Relaxed point defects in Sc2Te3 (Fddd)

Each is one defect in a periodic cell, named by the atoms that it adds and removes. Nearby atoms may have rearranged, and its site needn't be the most stable one. Unless it was free, the lattice is the bulk crystal's, which may come from another functional.

One interstitial Sc atom (Sc25Te36, charge +3), relaxed in r2SCAN+rVV10:
61
Lattice="0 -11.6613 0 0 -5.8307 12.3406 -12.3824 -5.8307 0" pbc="T T T"
Sc -11.35 -16.054 1.093
Te -7.219 -13.163 1.073
Te -11.347 -13.126 1.073
Te -3.094 -13.123 1.073
Sc -7.266 -10.191 1.138
Te -11.351 -7.321 1.075
Te -7.218 -7.292 1.053
Te -3.098 -7.331 1.053
Sc -3.048 -4.433 1.138
Te -9.243 -16.058 3.111
Sc -9.329 -13.163 3.148
Te -9.334 -10.242 3.123
Te -5.129 -10.233 3.115
Te -1.078 -10.228 3.11
Sc -9.275 -7.309 3.132
Sc -5.155 -7.3 3.128
Sc -1.038 -7.317 3.131
Te -5.186 -4.387 3.113
Te -0.982 -4.383 3.122
Sc -5.157 -13.133 3.238
Sc -0.981 -13.116 3.156
Sc -11.349 -16.056 5.123
Sc -7.22 -10.222 5.144
Sc -3.097 -4.394 5.141
Te -11.351 -18.979 5.175
Te -7.241 -13.15 5.196
Te -11.343 -13.133 5.178
Te -3.073 -13.128 5.2
Te -7.222 -7.301 5.184
Te -3.094 -7.319 5.182
Sc -9.32 -18.978 7.202
Te -9.287 -16.063 7.218
Te -5.151 -16.06 7.248
Te -9.308 -10.23 7.211
Te -5.162 -10.224 7.249
Te -1.028 -10.226 7.223
Sc -0.994 -7.316 7.202
Te -1.007 -4.4 7.212
Sc -5.159 -13.144 7.274
Sc -3.033 -16.011 9.223
Sc -7.279 -10.282 9.224
Te -11.384 -18.976 9.258
Te -7.186 -18.985 9.284
Sc -11.346 -16.061 9.279
Sc -7.273 -16.027 9.255
Te -7.246 -13.154 9.329
Te -11.317 -13.149 9.264
Te -3.069 -13.141 9.331
Sc -3.055 -10.272 9.261
Sc -11.352 -10.232 9.309
Te -3.129 -7.309 9.282
Sc -9.362 -18.981 11.305
Te -9.281 -16.064 11.344
Te -5.155 -16.063 11.343
Te -1.04 -16.058 11.342
Te -9.279 -10.232 11.342
Te -5.165 -10.213 11.344
Te -1.035 -10.228 11.341
Sc -0.951 -7.311 11.312
Sc -5.151 -18.968 11.376
Sc -5.159 -13.138 11.357
